Relaxed structures from a DFT study of the (332)[1-10] symmetric tilt grain boundary in C11b MoSi2

They can include metastable forms and reference structures, such as a clean host or a free molecule. Learned potentials proposed many of the starting structures, and made any amorphous part.

One form of the boundary (32 Mo and 64 Si atoms), relaxed in r2SCAN:
96
Lattice="4.528 0 0 0 11.9438 0 0 0 24.1332" pbc="T T T"
Si 1.701 8.304 0.122
Mo 3.965 7.043 0.334
Si 1.7 5.777 0.577
Si 3.963 4.47 0.81
Mo 1.698 3.2 1.094
Si 3.961 1.935 1.358
Si 1.688 0.629 1.644
Mo 3.959 11.298 1.879
Si 1.696 10.054 2.111
Si 3.974 8.727 2.362
Mo 1.716 7.471 2.572
Si 3.974 6.182 2.805
Si 1.701 4.907 3.051
Mo 3.963 3.645 3.25
Si 1.709 2.366 3.624
Si 3.945 1.022 3.801
Mo 1.699 11.758 4.144
Si 3.9 10.5 4.401
Si 1.678 9.134 4.491
Mo 3.967 7.81 4.751
Si 1.727 6.56 5.082
Si 3.981 5.361 5.408
Si 3.981 2.814 5.48
Mo 1.704 4.092 5.461
Si 2.81 8.786 6.569
Mo 0.56 10.064 6.589
Si 2.811 11.332 6.642
Si 0.537 0.588 6.967
Mo 2.825 1.838 7.298
Si 0.586 3.162 7.558
Si 2.892 4.528 7.649
Mo 0.565 5.786 7.905
Si 2.847 6.994 8.248
Si 0.555 8.338 8.425
Mo 2.829 9.616 8.799
Si 0.563 10.879 8.999
Si 2.818 0.21 9.244
Mo 0.548 1.499 9.477
Si 2.818 2.755 9.687
Si 0.568 4.082 9.938
Mo 2.833 5.326 10.171
Si 0.576 6.601 10.406
Si 2.831 7.907 10.692
Mo 0.566 9.172 10.955
Si 2.829 10.442 11.239
Si 0.564 11.749 11.472
Mo 2.827 1.071 11.715
Si 0.563 2.332 11.927
Si 2.827 3.639 12.189
Mo 0.563 4.901 12.401
Si 2.828 6.167 12.644
Si 0.565 7.474 12.877
Mo 2.83 8.744 13.161
Si 0.567 10.008 13.424
Si 2.84 11.315 13.71
Mo 0.569 0.645 13.945
Si 2.832 1.89 14.178
Si 0.554 3.217 14.429
Mo 2.812 4.473 14.639
Si 0.554 5.762 14.872
Si 2.827 7.036 15.117
Mo 0.565 8.299 15.317
Si 2.819 9.577 15.691
Si 0.583 10.922 15.868
Mo 2.829 0.186 16.211
Si 0.628 1.444 16.467
Si 2.85 2.81 16.558
Mo 0.561 4.134 16.818
Si 2.801 5.384 17.149
Si 0.547 6.583 17.474
Mo 2.824 7.851 17.527
Si 0.546 9.13 17.547
Si 1.718 3.158 18.636
Si 1.717 0.611 18.708
Mo 3.968 1.879 18.655
Si 3.991 11.356 19.034
Mo 1.703 10.106 19.364
Si 3.942 8.782 19.625
Si 1.636 7.416 19.715
Mo 3.963 6.158 19.972
Si 1.681 4.95 20.315
Si 3.973 3.605 20.492
Mo 1.699 2.327 20.866
Si 3.965 1.065 21.065
Si 1.71 11.734 21.311
Mo 3.98 10.445 21.544
Si 1.71 9.189 21.753
Si 3.96 7.862 22.005
Mo 1.695 6.617 22.237
Si 3.952 5.343 22.472
Si 1.697 4.037 22.758
Mo 3.962 2.772 23.022
Si 1.699 1.502 23.306
Si 3.964 0.195 23.539
Mo 1.701 10.873 23.782
Si 3.965 9.611 23.994

One form of the boundary (32 Mo and 64 Si atoms), relaxed in r2SCAN:
96
Lattice="4.528 0 0 0 11.9438 0 0 0 24.1344" pbc="T T T"
Si 3.964 6.167 0.18
Mo 1.701 4.901 0.423
Si 3.965 3.639 0.635
Si 1.701 2.332 0.897
Mo 3.965 1.071 1.109
Si 1.7 11.749 1.351
Si 3.962 10.442 1.585
Mo 1.698 9.172 1.869
Si 3.96 7.907 2.132
Si 1.687 6.6 2.418
Mo 3.959 5.326 2.653
Si 1.696 4.081 2.886
Si 3.973 2.755 3.137
Mo 1.716 1.498 3.346
Si 3.974 0.209 3.579
Si 1.701 10.879 3.826
Mo 3.963 9.616 4.025
Si 1.709 8.338 4.399
Si 3.945 6.994 4.576
Mo 1.698 5.785 4.918
Si 3.9 4.527 5.175
Si 1.678 3.161 5.266
Mo 3.966 1.838 5.525
Si 1.727 0.588 5.856
Mo 1.704 10.064 6.236
Si 3.982 11.332 6.183
Si 3.982 8.785 6.255
Si 2.81 2.813 7.344
Mo 0.56 4.092 7.363
Si 2.81 5.36 7.416
Si 0.537 6.559 7.743
Mo 2.826 7.81 8.074
Si 0.586 9.133 8.333
Si 2.892 10.499 8.424
Mo 0.566 11.757 8.681
Si 2.847 1.022 9.023
Si 0.555 2.366 9.2
Mo 2.829 3.644 9.574
Si 0.563 4.907 9.773
Si 2.818 6.181 10.019
Mo 0.548 7.47 10.253
Si 2.819 8.727 10.462
Si 0.568 10.053 10.713
Mo 2.833 11.298 10.946
Si 0.577 0.628 11.181
Si 2.832 1.935 11.467
Mo 0.566 3.2 11.73
Si 2.83 4.47 12.014
Si 0.564 5.777 12.247
Mo 2.827 7.042 12.49
Si 0.563 8.304 12.702
Si 2.827 9.611 12.964
Mo 0.563 10.873 13.176
Si 2.828 0.195 13.419
Si 0.566 1.502 13.652
Mo 2.83 2.772 13.936
Si 0.568 4.037 14.199
Si 2.841 5.343 14.485
Mo 0.569 6.618 14.72
Si 2.832 7.862 14.953
Si 0.555 9.189 15.204
Mo 2.812 10.446 15.413
Si 0.554 11.734 15.647
Si 2.827 1.065 15.893
Mo 0.565 2.328 16.092
Si 2.819 3.606 16.466
Si 0.583 4.95 16.643
Mo 2.83 6.159 16.985
Si 0.628 7.417 17.242
Si 2.85 8.783 17.333
Mo 0.562 10.106 17.592
Si 2.801 11.356 17.923
Si 0.546 0.611 18.25
Mo 2.824 1.88 18.303
Si 0.546 3.159 18.322
Mo 3.968 7.852 19.43
Si 1.718 9.13 19.411
Si 1.718 6.583 19.483
Si 3.991 5.384 19.81
Mo 1.702 4.134 20.141
Si 3.942 2.811 20.4
Si 1.636 1.445 20.491
Mo 3.962 0.187 20.748
Si 1.681 10.922 21.091
Si 3.973 9.578 21.267
Mo 1.699 8.3 21.641
Si 3.965 7.037 21.841
Si 1.71 5.762 22.087
Mo 3.98 4.474 22.32
Si 1.709 3.217 22.529
Si 3.96 1.891 22.78
Mo 1.695 0.646 23.013
Si 3.951 11.315 23.248
Si 1.696 10.009 23.534
Mo 3.962 8.744 23.797
Si 1.698 7.474 24.081

One form of the boundary (64 Mo and 128 Si atoms), relaxed in r2SCAN:
192
Lattice="9.056 0 0 0 11.9438 0 0 0 24.2135" pbc="T T T"
Si 5.085 8.355 0.13
Si 0.56 8.372 0.164
Mo 2.82 7.091 0.369
Mo 7.352 7.087 0.354
Si 0.557 5.821 0.629
Si 5.09 5.817 0.61
Si 7.359 4.503 0.838
Si 2.828 4.51 0.864
Mo 0.568 3.23 1.131
Mo 5.091 3.234 1.128
Si 2.829 1.965 1.421
Si 7.361 1.97 1.402
Si 0.57 0.663 1.679
Si 5.106 0.667 1.687
Mo 2.831 11.342 1.922
Mo 7.361 11.35 1.9
Si 5.094 10.099 2.13
Si 0.567 10.095 2.222
Si 7.36 8.801 2.3
Si 2.809 8.774 2.4
Mo 0.563 7.509 2.58
Mo 5.064 7.514 2.563
Si 2.814 6.218 2.834
Si 7.342 6.208 2.807
Si 0.559 4.94 3.089
Si 5.095 4.935 3.076
Mo 2.829 3.679 3.297
Mo 7.357 3.67 3.273
Si 0.545 2.403 3.684
Si 5.094 2.4 3.682
Si 2.844 1.054 3.862
Si 7.372 1.055 3.871
Mo 0.563 11.813 4.235
Mo 5.092 11.795 4.208
Si 2.873 10.512 4.433
Si 5.099 9.178 4.495
Si 7.422 10.487 4.458
Mo 7.349 7.894 4.595
Si 0.495 9.108 4.728
Mo 2.827 7.824 4.783
Si 0.502 6.595 5.033
Si 5.092 6.6 4.999
Si 2.83 2.86 5.529
Si 7.37 2.9 5.529
Mo 0.555 4.138 5.518
Mo 5.112 4.147 5.502
Si 2.826 5.406 5.492
Si 7.283 5.5 5.599
Si 3.978 8.781 6.612
Mo 6.184 10.017 6.64
Mo 1.779 10.062 6.631
Si 8.524 11.166 6.702
Si 3.973 11.307 6.672
Si 7.338 7.823 6.919
Si 1.729 0.565 6.966
Si 6.285 0.556 6.973
Mo 3.99 1.82 7.323
Mo 8.499 1.794 7.311
Si 1.687 3.123 7.602
Si 6.218 3.134 7.619
Si 3.955 4.493 7.722
Si 8.443 4.478 7.739
Mo 1.744 5.725 7.992
Mo 6.252 5.711 8.114
Si 3.952 6.948 8.304
Si 1.72 8.324 8.43
Si 8.7 6.952 8.496
Si 6.055 8.304 8.714
Mo 8.477 9.526 8.8
Mo 3.96 9.576 8.884
Si 1.666 10.844 9.031
Si 6.232 10.849 9.044
Si 3.975 0.176 9.286
Si 8.5 0.153 9.27
Mo 6.247 1.446 9.532
Mo 1.718 1.454 9.523
Si 3.981 2.707 9.741
Si 8.509 2.698 9.737
Si 1.711 4.022 10.002
Si 6.234 4.023 10.024
Mo 3.954 5.281 10.262
Mo 8.504 5.271 10.272
Si 6.229 6.545 10.54
Si 1.711 6.56 10.485
Si 3.947 7.863 10.78
Si 8.486 7.878 10.802
Mo 1.694 9.136 11.016
Mo 6.225 9.14 11.061
Si 3.954 10.413 11.316
Si 8.489 10.399 11.251
Si 1.697 11.7 11.531
Si 6.232 11.706 11.544
Mo 3.967 1.022 11.774
Mo 8.494 1.018 11.772
Si 1.699 2.276 11.976
Si 6.237 2.28 11.999
Si 3.971 3.589 12.236
Si 8.496 3.571 12.27
Mo 1.704 4.857 12.461
Mo 6.236 4.853 12.476
Si 3.966 6.127 12.717
Si 8.499 6.123 12.736
Si 1.697 7.44 12.945
Si 6.228 7.434 12.971
Mo 3.965 8.71 13.234
Mo 8.488 8.714 13.237
Si 1.695 9.974 13.508
Si 6.227 9.979 13.528
Si 3.95 11.277 13.794
Si 8.486 11.28 13.786
Mo 1.695 0.593 14.007
Mo 6.225 0.602 14.029
Si 3.962 1.845 14.237
Si 8.489 1.848 14.329
Si 1.696 3.143 14.406
Si 6.247 3.17 14.507
Mo 3.992 4.43 14.669
Mo 8.493 4.434 14.687
Si 1.714 5.736 14.914
Si 6.242 5.726 14.941
Si 3.961 7.009 15.183
Si 8.497 7.003 15.195
Mo 1.699 8.274 15.38
Mo 6.227 8.265 15.404
Si 3.962 9.543 15.789
Si 8.511 9.541 15.791
Si 1.684 10.889 15.978
Si 6.212 10.89 15.969
Mo 3.964 0.149 16.315
Mo 8.493 0.131 16.341
Si 6.183 1.432 16.54
Si 1.634 1.457 16.565
Si 3.957 2.765 16.602
Mo 1.707 4.05 16.702
Si 8.561 2.836 16.835
Mo 6.229 4.119 16.89
Si 3.964 5.344 17.105
Si 8.554 5.348 17.14
Si 6.23 6.537 17.599
Mo 3.944 7.797 17.609
Mo 8.501 7.805 17.625
Si 1.686 9.043 17.635
Si 6.226 9.083 17.636
Si 1.773 6.444 17.706
Mo 2.872 1.926 18.747
Mo 7.277 1.881 18.738
Si 5.078 3.163 18.719
Si 5.083 0.637 18.779
Si 0.532 0.778 18.809
Si 1.718 4.121 19.026
Si 2.771 11.387 19.08
Si 7.327 11.378 19.073
Mo 0.557 10.15 19.418
Mo 5.066 10.124 19.43
Si 2.838 8.81 19.726
Si 7.369 8.821 19.709
Si 0.613 7.466 19.845
Si 5.101 7.451 19.828
Mo 7.312 6.219 20.099
Mo 2.804 6.232 20.221
Si 5.104 4.996 20.411
Si 7.336 3.62 20.536
Si 0.356 4.992 20.603
Si 3.001 3.64 20.821
Mo 0.579 2.418 20.907
Mo 5.096 2.368 20.99
Si 7.39 1.1 21.138
Si 2.824 1.094 21.15
Si 0.556 11.791 21.377
Si 5.081 11.767 21.393
Mo 2.809 10.498 21.638
Mo 7.338 10.489 21.63
Si 0.547 9.246 21.844
Si 5.075 9.237 21.848
Si 2.822 7.921 22.131
Si 7.345 7.922 22.109
Mo 0.552 6.672 22.379
Mo 5.102 6.663 22.369
Si 2.827 5.398 22.647
Si 7.345 5.383 22.592
Si 0.57 4.065 22.909
Si 5.109 4.081 22.887
Mo 7.362 2.808 23.123
Mo 2.831 2.803 23.168
Si 0.567 1.545 23.357
Si 5.102 1.53 23.423
Si 7.359 0.244 23.638
Si 2.824 0.237 23.651
Mo 0.562 10.926 23.879
Mo 5.089 10.922 23.881
Si 2.819 9.664 24.105
Si 7.357 9.668 24.083

One form of the boundary (32 Mo and 64 Si atoms), relaxed in r2SCAN:
96
Lattice="4.528 0 0 0 11.9438 0 0 0 24.21" pbc="T T T"
Si 0.549 9.745 0.097
Si 2.812 8.428 0.324
Mo 0.545 7.145 0.579
Si 2.811 5.871 0.844
Si 0.553 4.535 1.142
Mo 2.813 3.275 1.385
Si 0.553 1.999 1.725
Si 2.821 0.74 2.024
Mo 0.55 11.392 2.101
Si 2.815 10.189 2.326
Si 0.553 8.879 2.491
Mo 2.81 7.594 2.76
Si 0.521 6.24 3.022
Si 2.821 4.936 3.288
Mo 0.551 3.728 3.544
Si 2.835 2.447 3.958
Si 0.581 10.613 4.624
Mo 2.821 11.865 4.563
Si 2.792 9.292 4.652
Si 0.629 1.452 4.823
Mo 0.548 7.963 4.799
Si 2.607 6.565 5.033
Mo 2.814 4.182 5.747
Si 0.53 5.277 5.737
Si 3.973 7.344 6.782
Si 1.75 8.666 6.771
Mo 3.956 9.903 6.87
Si 1.705 11.22 6.931
Si 3.991 0.552 7.031
Mo 1.702 1.756 7.412
Si 4.02 3.064 7.696
Si 1.656 4.375 7.933
Mo 3.996 5.639 8.388
Si 1.721 6.902 8.614
Si 3.97 8.27 8.966
Mo 1.713 9.509 9.073
Si 3.967 10.811 9.267
Si 1.713 0.146 9.443
Mo 3.978 1.391 9.704
Si 1.724 2.645 9.907
Si 3.971 3.914 10.244
Mo 1.712 5.219 10.493
Si 3.975 6.491 10.792
Si 1.713 7.825 11.039
Mo 3.977 9.107 11.308
Si 1.711 10.372 11.559
Si 3.98 11.645 11.766
Mo 1.714 0.961 11.959
Si 3.979 2.199 12.202
Si 1.716 3.516 12.429
Mo 3.983 4.799 12.684
Si 1.717 6.073 12.949
Si 3.975 7.409 13.247
Mo 1.715 8.668 13.49
Si 3.975 9.945 13.83
Si 1.707 11.204 14.129
Mo 3.978 0.551 14.206
Si 1.713 1.755 14.431
Si 3.975 3.065 14.596
Mo 1.718 4.35 14.865
Si 4.007 5.704 15.127
Si 1.707 7.008 15.393
Mo 3.977 8.216 15.649
Si 1.693 9.497 16.063
Mo 1.707 0.079 16.668
Si 3.947 1.331 16.729
Si 1.736 2.651 16.757
Mo 3.98 3.981 16.904
Si 3.899 10.492 16.928
Si 1.921 5.379 17.138
Si 3.998 6.666 17.842
Mo 1.714 7.762 17.852
Si 2.778 3.278 18.876
Si 0.555 4.6 18.887
Si 2.823 0.724 19.036
Mo 0.572 2.041 18.975
Si 0.537 11.392 19.136
Mo 2.826 10.188 19.517
Si 0.508 8.88 19.801
Si 2.872 7.569 20.038
Mo 0.532 6.304 20.493
Si 2.807 5.042 20.719
Si 0.558 3.674 21.071
Mo 2.815 2.435 21.178
Si 0.561 1.133 21.372
Si 2.815 11.798 21.548
Mo 0.55 10.553 21.809
Si 2.804 9.298 22.012
Si 0.557 8.029 22.349
Mo 2.816 6.725 22.598
Si 0.553 5.453 22.897
Si 2.815 4.118 23.144
Mo 0.551 2.837 23.413
Si 2.817 1.571 23.664
Si 0.548 0.299 23.871
Mo 2.814 10.983 24.064

One form of the boundary (64 Mo and 128 Si atoms), relaxed in r2SCAN:
192
Lattice="9.056 0 0 4.528 11.9438 0 0 0 24.1713" pbc="T T T"
Mo 7.354 10.965 0.117
Mo 11.897 10.969 0.119
Si 5.099 9.707 0.321
Si 9.624 9.724 0.365
Si 7.366 8.406 0.591
Si 11.889 8.407 0.576
Mo 5.096 7.124 0.817
Mo 9.63 7.135 0.824
Si 2.842 5.854 1.076
Si 7.359 5.853 1.081
Si 9.63 4.543 1.33
Si 5.102 4.527 1.372
Mo 2.833 3.263 1.609
Mo 7.369 3.268 1.612
Si 5.103 1.997 1.934
Si 9.632 1.996 1.896
Si 2.872 0.72 2.219
Si 7.341 0.72 2.208
Mo 9.627 11.368 2.343
Mo 5.101 11.393 2.384
Si 7.368 10.153 2.583
Si 11.889 10.159 2.58
Si 5.099 8.838 2.749
Si 9.624 8.846 2.805
Mo 7.351 7.56 3.016
Mo 11.887 7.572 3.01
Si 5.093 6.227 3.282
Si 9.598 6.246 3.255
Si 2.851 4.931 3.519
Si 7.35 4.971 3.556
Mo 9.616 3.715 3.75
Mo 5.112 3.72 3.786
Si 2.917 2.433 4.213
Si 7.311 2.442 4.162
Si 0.591 1.105 4.341
Mo 11.9 11.84 4.749
Mo 7.35 11.84 4.759
Si 7.381 9.239 4.934
Si 11.852 9.249 4.925
Si 5.145 10.538 4.91
Si 9.655 10.619 4.872
Si 5.179 1.44 5.133
Mo 5.138 7.933 5.074
Mo 9.597 7.914 5.116
Si 2.639 6.565 5.283
Si 7.363 6.624 5.477
Si 5.064 5.296 5.925
Si 9.635 2.924 5.992
Mo 2.754 4.204 5.976
Mo 7.404 4.178 5.992
Si 9.569 5.463 5.986
Si 4.007 7.369 7.032
Si 6.419 8.594 7.037
Si 10.733 8.689 7.043
Mo 3.954 9.915 7.098
Mo 8.51 9.988 7.104
Si 10.777 11.234 7.144
Si 6.232 11.222 7.182
Si 3.989 0.543 7.337
Si 8.527 0.53 7.348
Mo 1.7 1.755 7.736
Mo 6.223 1.752 7.671
Si 4.024 3.064 7.85
Si 8.445 3.087 8.043
Si 6.136 4.394 8.146
Si 10.69 4.433 8.204
Mo 8.481 5.676 8.527
Mo 3.954 5.642 8.597
Si 6.228 6.898 8.824
Si 10.716 6.918 8.804
Si 8.494 8.248 8.963
Si 3.952 8.284 9.186
Mo 6.211 9.523 9.287
Mo 10.765 9.527 9.314
Si 8.484 10.81 9.504
Si 13.009 10.82 9.494
Si 1.708 0.132 9.72
Si 6.229 0.158 9.678
Mo 3.972 1.401 9.957
Mo 8.499 1.406 9.95
Si 1.712 2.657 10.166
Si 6.227 2.66 10.15
Si 8.476 3.985 10.444
Si 3.948 3.923 10.459
Mo 6.209 5.23 10.708
Mo 10.739 5.239 10.715
Si 3.945 6.499 10.999
Si 8.472 6.524 10.958
Si 6.227 7.83 11.234
Si 10.734 7.834 11.242
Mo 3.959 9.116 11.524
Mo 8.478 9.1 11.486
Si 6.226 10.372 11.765
Si 10.739 10.38 11.766
Si 8.489 11.658 11.976
Si 13.013 11.666 11.993
Mo 1.687 0.975 12.205
Mo 6.23 0.978 12.203
Si 8.485 2.237 12.407
Si 3.96 2.22 12.451
Si 1.695 3.537 12.662
Si 6.218 3.538 12.676
Mo 3.954 4.809 12.91
Mo 8.488 4.819 12.903
Si 6.225 6.09 13.167
Si 10.742 6.09 13.162
Si 3.954 7.401 13.415
Si 8.482 7.417 13.457
Mo 6.215 8.675 13.698
Mo 10.751 8.681 13.694
Si 3.952 9.947 13.982
Si 8.481 9.946 14.019
Si 6.243 11.224 14.294
Si 10.712 11.223 14.304
Mo 3.957 0.576 14.428
Mo 8.483 0.55 14.469
Si 1.695 1.785 14.666
Si 6.216 1.791 14.669
Si 8.485 3.105 14.835
Si 3.96 3.098 14.891
Mo 1.697 4.372 15.095
Mo 6.233 4.384 15.101
Si 3.986 5.697 15.34
Si 8.491 5.717 15.368
Si 6.234 6.973 15.641
Si 10.733 7.013 15.605
Mo 3.968 8.228 15.835
Mo 8.472 8.224 15.871
Si 6.273 9.502 16.248
Si 10.667 9.511 16.299
Si 12.993 10.839 16.427
Mo 1.684 0.104 16.834
Mo 6.234 0.104 16.845
Si 3.929 1.325 16.957
Si 8.439 1.406 16.996
Si 1.732 2.695 17.011
Si 6.203 2.704 17.019
Mo 3.987 4.03 17.201
Mo 8.446 4.011 17.16
Si 8.405 10.504 17.218
Si 10.945 5.378 17.368
Si 6.221 5.32 17.563
Si 8.52 6.648 18.011
Si 4.015 6.48 18.071
Mo 10.83 7.74 18.062
Mo 6.18 7.765 18.078
Si 3.949 9.02 18.077
Si 2.851 3.255 19.128
Si 7.165 3.35 19.123
Si 9.577 4.575 19.117
Si 2.807 0.709 19.23
Mo 5.074 1.956 19.19
Mo 9.63 2.028 19.184
Si 7.352 0.722 19.267
Si 5.057 11.414 19.434
Si 9.595 11.401 19.423
Mo 7.361 10.192 19.757
Mo 11.884 10.189 19.822
Si 9.56 8.88 19.935
Si 5.139 8.857 20.129
Si 7.448 7.549 20.232
Si 2.894 7.51 20.29
Mo 5.102 6.268 20.613
Mo 9.63 6.301 20.683
Si 2.868 5.026 20.89
Si 7.356 5.046 20.91
Si 5.09 3.696 21.049
Si 9.632 3.66 21.272
Mo 2.819 2.417 21.4
Mo 7.373 2.42 21.373
Si 0.575 1.124 21.579
Si 5.1 1.134 21.59
Si 7.355 11.786 21.763
Si 11.876 11.812 21.806
Mo 5.085 10.537 22.036
Mo 9.612 10.543 22.043
Si 7.357 9.283 22.236
Si 11.872 9.287 22.252
Si 5.108 7.958 22.529
Si 9.636 8.02 22.545
Mo 2.845 6.705 22.801
Mo 7.375 6.713 22.794
Si 5.112 5.42 23.043
Si 9.639 5.445 23.085
Si 2.85 4.11 23.328
Si 7.357 4.114 23.32
Mo 5.106 2.844 23.572
Mo 9.625 2.828 23.61
Si 2.845 1.563 23.851
Si 7.358 1.572 23.851
Si 0.571 0.278 24.078
Si 5.095 0.285 24.062

The cleaved cell (32 Mo and 64 Si atoms), relaxed in r2SCAN:
96
Lattice="4.528 0 0 0 11.9438 0 0 0 37.1332" pbc="T T F"
Si 2.824 9.088 6.593
Mo 0.56 10.016 7.068
Si 2.824 11.347 7.267
Si 0.56 0.629 7.552
Mo 2.824 1.906 7.818
Si 0.56 3.188 8.021
Si 2.823 4.491 8.23
Mo 0.559 5.738 8.571
Si 2.824 6.999 8.707
Si 0.56 8.289 8.8
Mo 2.824 9.623 9.227
Si 0.56 10.84 9.449
Si 2.824 0.222 9.7
Mo 0.56 1.486 9.982
Si 2.823 2.749 10.183
Si 0.559 4.063 10.44
Mo 2.822 5.312 10.699
Si 0.559 6.603 10.896
Si 2.825 7.903 11.148
Mo 0.561 9.166 11.428
Si 2.825 10.438 11.66
Si 0.561 11.735 11.94
Mo 2.825 1.063 12.202
Si 0.56 2.331 12.423
Si 2.822 3.631 12.673
Mo 0.557 4.898 12.908
Si 2.822 6.174 13.133
Si 0.56 7.47 13.35
Mo 2.825 8.746 13.632
Si 0.562 10.006 13.886
Si 2.836 11.304 14.173
Mo 0.566 0.641 14.427
Si 2.828 1.889 14.655
Si 0.551 3.212 14.914
Mo 2.808 4.473 15.13
Si 0.551 5.766 15.355
Si 2.823 7.038 15.593
Mo 0.561 8.303 15.794
Si 2.815 9.575 16.16
Si 0.58 10.915 16.335
Mo 2.825 0.18 16.698
Si 0.625 1.442 16.946
Si 2.848 2.805 17.036
Mo 0.558 4.138 17.306
Si 2.796 5.388 17.636
Si 0.547 6.587 17.952
Mo 2.824 7.854 18.003
Si 0.545 9.131 18.019
Mo 3.969 1.882 19.131
Si 1.72 3.159 19.115
Si 1.718 0.615 19.181
Si 3.998 11.36 19.498
Mo 1.707 10.11 19.827
Si 3.946 8.777 20.097
Si 1.641 7.414 20.187
Mo 3.968 6.152 20.435
Si 1.686 4.944 20.798
Si 3.978 3.604 20.974
Mo 1.704 2.331 21.339
Si 3.971 1.067 21.541
Si 1.715 11.738 21.778
Mo 3.986 10.444 22.003
Si 1.714 9.184 22.219
Si 3.966 7.86 22.478
Mo 1.7 6.613 22.706
Si 3.957 5.333 22.96
Si 1.703 4.034 23.247
Mo 3.969 2.774 23.501
Si 1.705 1.498 23.783
Si 3.972 0.202 24
Mo 1.708 10.87 24.226
Si 3.971 9.603 24.46
Si 1.705 8.303 24.711
Mo 3.968 7.035 24.932
Si 1.704 5.763 25.194
Si 3.968 4.466 25.473
Mo 1.705 3.195 25.705
Si 3.969 1.931 25.985
Si 1.707 0.631 26.237
Mo 3.971 11.284 26.434
Si 1.707 10.035 26.693
Si 3.97 8.721 26.95
Mo 1.706 7.458 27.151
Si 3.969 6.194 27.433
Si 1.705 4.868 27.684
Mo 3.969 3.651 27.907
Si 1.705 2.317 28.334
Si 3.97 1.027 28.427
Mo 1.706 11.71 28.563
Si 3.97 10.463 28.903
Si 1.705 9.16 29.113
Mo 3.97 7.877 29.315
Si 1.706 6.601 29.582
Si 3.969 5.375 29.866
Mo 1.705 4.044 30.065
Si 3.969 3.116 30.54
